Relaxed structures from a DFT study of these cases:
- the reaction O-H* + HfCp2Me2 → O-Hf(C5H5)2Me* + CH4 (HfCp2Me2 = bis(cyclopentadienyl)dimethylhafnium) at a full inhibitor layer of (dimethylamino)trimethylsilane (bound by SiMe3(NMe2) + H* → SiC3H9* + C2H7N; 2.8 per nm²), less one molecule per cell, on amorphous SiO2 with 4.1 OH per nm²
- bis(cyclopentadienyl)dimethylhafnium adsorbed on a full inhibitor layer of (dimethylamino)trimethylsilane (bound by SiMe3(NMe2) + H* → SiC3H9* + C2H7N; 2.8 per nm²), less one molecule per cell, on amorphous SiO2 with 4.1 OH per nm²
- the reaction O-[C3H9Si]* + HfCp2Me2 → O-Hf(C5H5)2Me* + [C3H9Si]Me (HfCp2Me2 = bis(cyclopentadienyl)dimethylhafnium) at a full inhibitor layer of (dimethylamino)trimethylsilane (bound by SiMe3(NMe2) + H* → SiC3H9* + C2H7N; 2.8 per nm²), less one molecule per cell, on amorphous SiO2 with 4.1 OH per nm²
- the reaction O-H* + HfCp2Me2 → O-Hf(C5H5)2Me* + CH4 (HfCp2Me2 = bis(cyclopentadienyl)dimethylhafnium) at a full inhibitor layer of (dimethylamino)trimethylsilane (bound by SiMe3(NMe2) + H* → SiC3H9* + C2H7N; 2.8 per nm²) on amorphous SiO2 with 4.1 OH per nm²
- bis(cyclopentadienyl)dimethylhafnium adsorbed on a full inhibitor layer of (dimethylamino)trimethylsilane (bound by SiMe3(NMe2) + H* → SiC3H9* + C2H7N; 2.8 per nm²) on amorphous SiO2 with 4.1 OH per nm²
- the reaction O-[C3H9Si]* + HfCp2Me2 → O-Hf(C5H5)2Me* + [C3H9Si]Me (HfCp2Me2 = bis(cyclopentadienyl)dimethylhafnium) at a full inhibitor layer of (dimethylamino)trimethylsilane (bound by SiMe3(NMe2) + H* → SiC3H9* + C2H7N; 2.8 per nm²) on amorphous SiO2 with 4.1 OH per nm²

They can include metastable forms and reference structures, such as a clean host or a free molecule. Learned potentials proposed many of the starting structures, and made any amorphous part.

A slab (C21H52HfO60Si32), relaxed in r2SCAN+rVV10 with the first 34 atoms held:
166
Lattice="12.0481 0 0 -0.1842 12.0409 0 0 0 30" pbc="T T F"
H 6.495 8.504 6
H 1.397 2.37 6.221
H 5.891 4.253 6.189
H 11.44 11.547 6.236
O 0.269 11.591 6.618
O 0.771 2.226 6.933
O 8.161 3.645 7.092
H 10.633 4.226 7.212
Si 6.606 3.958 7.436
Si 6.571 8.685 7.449
Si 0.771 0.764 7.654
O 7.192 10.182 7.744
H 2.94 4.14 7.884
Si 9.444 3.98 8.027
O 5.941 2.668 8.148
O 7.549 7.546 8.092
O 5.076 8.57 8.086
O 2.237 0.405 8.21
O 6.488 5.182 8.481
O 9.145 0.083 8.704
O 11.695 0.874 8.784
O 9.067 5.368 8.81
O 3.884 10.753 8.875
O 9.703 2.679 8.951
Si 7.654 6.183 8.968
Si 7.948 10.878 9.001
Si 3.326 0.06 9.346
Si 10.2 1.178 9.301
Si 4.285 9.267 9.312
O 8.806 9.659 9.647
O 2.968 8.441 9.835
O 6.863 11.426 10.101
O 5.329 9.28 10.562
O 2.308 11.819 10.685
Si 2.984 4.268 9.324
O 2.93 5.859 9.505
O 4.477 1.161 9.664
Si 5.365 2.52 9.682
O 4.359 3.74 9.99
O 1.759 3.495 10.061
O 7.238 6.471 10.487
Si 2.808 7.03 10.575
O 10.296 1.075 10.91
O 6.495 2.64 10.868
Si 9.193 9.47 11.216
O 1.34 6.897 11.258
O 11.696 3.213 11.549
O 10.666 10.006 11.533
Si 1.263 3.283 11.592
O 4.104 7.03 11.571
O 8.984 7.943 11.683
Si 7.094 11.46 11.728
O 9.012 3.138 11.869
Si 7.641 7.069 11.909
Si 4.953 8.388 11.902
Si 10.421 2.31 11.965
Si 1.986 0.289 12.121
O 7.882 0.85 12.102
Si 7.558 2.428 12.096
O 8.181 10.347 12.102
O 1.973 1.926 12.182
O 0.287 11.855 12.324
O 1.66 4.62 12.443
O 6.388 7.945 12.521
Si 1.097 6.129 12.673
Si 11.426 10.625 12.816
O 5.905 11.211 12.808
O 3.988 9.242 12.864
O 7.928 5.884 12.952
O 2.707 11.576 13.239
H 4.231 4.173 13.332
O 11.65 6.115 13.305
O 0.323 9.4 13.292
O 10.732 1.789 13.458
O 7.085 2.753 13.626
O 1.888 7.125 13.699
H 3.828 5.794 13.913
Si 3.342 10.256 13.948
O 10.444 11.242 13.971
C 4.118 4.793 14.225
Si 1.143 8.446 14.312
H 1.34 2.57 14.354
Si 8.244 6.147 14.525
Si 5.948 11.213 14.458
Si 10.308 0.7 14.582
H 0.595 4.143 14.628
O 9.585 7.067 14.585
H 6.461 7.435 14.589
H 5.107 4.868 14.692
Si 11.121 6.619 14.793
O 8.755 1.014 14.886
O 2.324 9.382 14.872
O 6.248 0.678 15.01
Si 7.361 1.844 14.983
C 1.283 3.415 15.038
O 4.486 10.739 14.955
H 3.885 1.8 15.052
O 7.039 10.208 15.092
O 6.969 6.885 15.197
O 8.639 4.802 15.32
O 0.017 7.85 15.316
H 1.054 11.187 15.399
H 1.979 0.739 15.467
Si 2.993 4.014 15.504
H 7.975 4.173 15.67
C 3.878 2.434 15.943
H 10.449 4.902 15.924
O 11.226 5.482 15.932
O 11.065 0.906 15.984
H 0.818 3.055 15.957
C 1.417 11.96 16.072
H 4.917 2.611 16.208
O 7.262 2.744 16.325
H 9.593 9.012 16.262
H 2.136 6.056 16.574
H 2.247 11.537 16.639
H 3.405 1.866 16.743
Si 7.294 9.818 16.706
H 10.051 3.054 16.78
C 2.77 5.233 16.917
H 8.597 7.704 16.907
H 5.486 8.128 16.89
C 8.801 8.768 16.971
Si 0.163 0.431 17.093
H 8.59 11.837 17.155
H 3.71 5.671 17.262
H 7.426 5.876 17.411
C 5.761 9.042 17.42
H 4.91 9.726 17.391
H 11.273 10.129 17.394
H 7.077 0.114 17.501
C 7.682 11.411 17.584
H 5.754 5.446 17.736
C 9.771 3.208 17.809
H 2.26 4.784 17.774
H 0.457 2.795 17.941
H 5.161 0.973 17.957
H 9.636 5.413 18.032
H 9.176 8.98 17.976
C 11.429 10.988 18.047
C 6.776 5.359 18.116
H 4.153 3.447 18.188
C 0.621 1.781 18.305
Hf 7.336 3.207 18.347
H 9.617 1.108 18.537
H 1.687 1.679 18.532
C 9.551 4.43 18.466
H 5.945 8.767 18.463
H 7.866 11.213 18.644
H 10.508 11.159 18.608
C 5.387 1.68 18.741
C 9.534 2.162 18.736
H 0.156 10.712 18.77
C 4.851 2.979 18.859
H 6.819 5.922 19.053
H 0.073 1.685 19.244
C 6.297 1.487 19.81
C 9.183 4.147 19.806
H 6.87 0.595 20.005
C 9.209 2.749 19.977
C 5.411 3.584 20.005
H 5.205 4.585 20.35
C 6.289 2.663 20.601
H 8.933 4.88 20.559
H 8.993 2.212 20.886
H 6.864 2.832 21.497

A slab (C17H40HfO60Si31), relaxed in r2SCAN+rVV10 with the first 34 atoms held:
149
Lattice="12.0481 0 0 -0.1842 12.0409 0 0 0 30" pbc="T T F"
H 6.495 8.504 6
H 1.397 2.37 6.221
H 5.891 4.253 6.189
H 11.44 11.547 6.235
O 0.269 11.591 6.618
O 0.771 2.226 6.933
O 8.161 3.645 7.092
H 10.633 4.226 7.212
Si 6.606 3.958 7.436
Si 6.571 8.685 7.449
Si 0.771 0.764 7.654
O 7.192 10.182 7.744
H 2.94 4.14 7.884
Si 9.444 3.98 8.027
O 5.941 2.668 8.148
O 7.549 7.546 8.092
O 5.076 8.57 8.086
O 2.237 0.405 8.21
O 6.488 5.182 8.481
O 9.145 0.083 8.704
O 11.695 0.874 8.784
O 9.067 5.368 8.81
O 3.884 10.753 8.875
O 9.703 2.679 8.951
Si 7.654 6.183 8.968
Si 7.948 10.878 9.001
Si 3.326 0.06 9.346
Si 10.2 1.178 9.301
Si 4.285 9.267 9.312
O 8.806 9.659 9.647
O 2.968 8.441 9.835
O 6.863 11.426 10.101
O 5.329 9.28 10.562
O 2.308 11.819 10.685
Si 3.008 4.293 9.328
O 3.031 5.891 9.441
O 4.474 1.161 9.662
Si 5.36 2.517 9.662
O 4.372 3.74 9.99
O 1.796 3.597 10.154
O 7.285 6.452 10.509
Si 2.863 7.012 10.558
O 6.539 2.649 10.774
O 10.333 1.098 10.91
Si 9.211 9.488 11.216
O 1.419 6.761 11.253
O 10.682 10.033 11.534
O 11.741 3.251 11.58
O 4.15 7.023 11.563
Si 1.31 3.305 11.676
O 9.015 7.964 11.692
Si 7.108 11.48 11.72
O 9.038 3.177 11.791
Si 10.447 2.356 11.941
Si 7.683 7.074 11.928
Si 4.979 8.389 11.909
Si 7.586 2.465 11.997
Si 2.009 0.278 12.137
O 7.892 0.883 12.067
O 8.195 10.37 12.096
O 1.981 1.914 12.222
O 0.326 11.817 12.399
O 6.423 7.961 12.514
O 1.73 4.566 12.641
Si 1.193 6.112 12.728
O 5.909 11.227 12.785
O 4.014 9.218 12.895
Si 11.387 10.636 12.861
O 7.996 5.944 13.026
O 2.784 11.579 13.214
O 11.736 6.111 13.323
O 10.693 1.849 13.449
O 0.18 9.377 13.437
O 7.035 2.864 13.471
O 1.954 7.206 13.673
O 10.345 11.311 13.929
Si 3.368 10.258 13.955
Si 1.143 8.455 14.364
Si 5.93 11.314 14.429
Si 10.177 0.762 14.533
Si 8.324 6.238 14.597
H 6.665 7.698 14.577
O 9.73 7.045 14.682
O 8.616 1.11 14.786
Si 7.232 1.959 14.827
Si 11.241 6.517 14.843
O 6.078 0.828 14.856
O 2.281 9.477 14.881
O 4.524 10.723 14.963
H 1.759 1.434 15.114
O 7.116 10.475 15.118
H 1.114 11.769 15.141
O 7.127 7.137 15.212
O 0.151 7.719 15.415
O 8.609 4.904 15.453
H 4.055 2.551 15.701
H 7.925 4.237 15.691
C 1.574 0.577 15.767
H 10.534 4.753 15.903
O 11.356 5.265 15.859
O 10.862 0.954 15.965
O 7.061 2.906 16.115
H 9.745 9.409 16.054
H 2.507 0.32 16.268
H 5.196 5.592 16.498
Si 7.476 10.136 16.722
C 4.094 2.513 16.779
H 8.885 8.091 16.844
Si 0.164 0.877 16.925
C 9.05 9.165 16.86
H 5.745 8.374 16.973
H 4.993 0.515 17.147
H 0.365 3.331 17.202
H 8.88 0.182 17.281
H 3.231 4.464 17.394
H 6.619 6.108 17.391
C 4.605 1.438 17.547
C 5.717 5.501 17.456
C 6.02 9.283 17.507
H 5.143 9.934 17.547
H 7.151 0.405 17.558
H 11.768 10.531 17.551
C 7.788 11.732 17.633
C 3.67 3.519 17.668
H 9.534 9.422 17.805
C 0.292 2.468 17.869
Hf 6.172 3.359 17.894
H 9.138 2.348 18.078
H 8.881 5.009 18.105
C 11.845 11.478 18.09
H 5.074 5.963 18.213
H 1.185 2.457 18.498
H 11.478 2.618 18.523
H 6.273 8.997 18.533
C 8.499 2.916 18.738
C 8.358 4.316 18.746
H 0.673 11.419 18.743
H 7.926 11.493 18.692
H 10.962 11.579 18.726
C 4.499 1.784 18.91
C 3.936 3.081 18.987
H 4.802 1.17 19.743
C 7.585 2.377 19.674
C 7.372 4.654 19.706
H 7.456 1.332 19.903
H 3.732 3.636 19.89
H 7.031 5.651 19.933
C 6.902 3.46 20.287
H 6.149 3.378 21.055
